Relaxed point defects in CrP2 (C2/m)

Each is one defect in a periodic cell, named by the atoms that it adds and removes. Nearby atoms may have rearranged, and its site needn't be the most stable one. Unless it was free, the lattice is the bulk crystal's, which may come from another functional.

One interstitial Li atom (Cr24LiP48), relaxed in r2SCAN with the lattice free:
73
Lattice="0 9.0824 0 7.5349 -13.6236 -6.1732 -16.2738 27.2473 0.0181" pbc="T T T"
P 2.278 -1.515 -5.847
P 6.366 -9.08 -5.577
P 6.376 -6.056 -5.584
P 2.305 -4.552 -5.583
P 6.366 -3.033 -5.577
P 2.305 1.522 -5.583
P -1.765 3.026 -5.576
P -1.76 6.053 -5.572
P -1.76 9.081 -5.572
P -5.825 10.595 -5.564
P -5.825 13.622 -5.564
P -5.833 16.65 -5.546
Cr 4.04 -6.056 -4.91
Cr 4.031 -3.05 -4.91
Cr 4.031 0.02 -4.91
Cr -0.036 1.525 -4.91
Cr -0.036 4.527 -4.91
Cr -4.095 6.06 -4.898
Cr -0.039 7.567 -4.909
Cr -4.095 9.075 -4.898
Cr -4.099 12.109 -4.91
Cr -8.165 13.624 -4.897
Cr -8.178 16.65 -4.891
Cr -8.165 19.675 -4.897
Li 2.144 -1.515 -3.795
P 0.656 3.026 -3.263
P -3.409 7.567 -3.258
P -3.416 10.592 -3.274
P -7.477 12.109 -3.262
P -3.416 13.625 -3.274
P -7.489 15.143 -3.257
P -7.489 18.157 -3.257
P -11.523 19.694 -3.261
P -11.523 22.688 -3.261
P -11.565 25.732 -3.25
P 0.616 0.07 -3.242
P 0.616 5.982 -3.242
P 2.82 3.026 -2.907
P -1.272 4.523 -2.901
P -1.257 7.567 -2.899
P -5.334 9.069 -2.912
P -1.272 10.611 -2.901
P -5.319 12.109 -2.932
P -5.334 15.148 -2.912
P -9.409 16.65 -2.899
P -9.377 19.678 -2.894
P -9.377 22.704 -2.894
P 2.837 -3.199 -2.839
P 2.837 0.169 -2.839
Cr -0.573 3.026 -1.261
Cr -0.584 6.044 -1.258
Cr -0.584 9.091 -1.258
Cr -4.64 10.581 -1.291
Cr -4.64 13.636 -1.291
Cr -8.716 15.142 -1.261
Cr -4.645 16.65 -1.264
Cr -8.716 18.158 -1.261
Cr -8.705 21.191 -1.257
Cr -12.787 25.732 -1.253
Cr -12.762 22.667 -1.223
Cr -12.762 28.798 -1.223
P -2.916 6.056 -0.601
P -2.916 9.079 -0.601
P -2.896 12.109 -0.571
P -6.994 13.64 -0.6
P -6.985 16.65 -0.598
P -6.994 19.66 -0.6
P -11.022 21.191 -0.569
P -11.047 24.216 -0.58
P -15.122 25.732 -0.585
P -11.047 27.249 -0.58
P -15.119 28.772 -0.552
P -15.119 31.775 -0.552
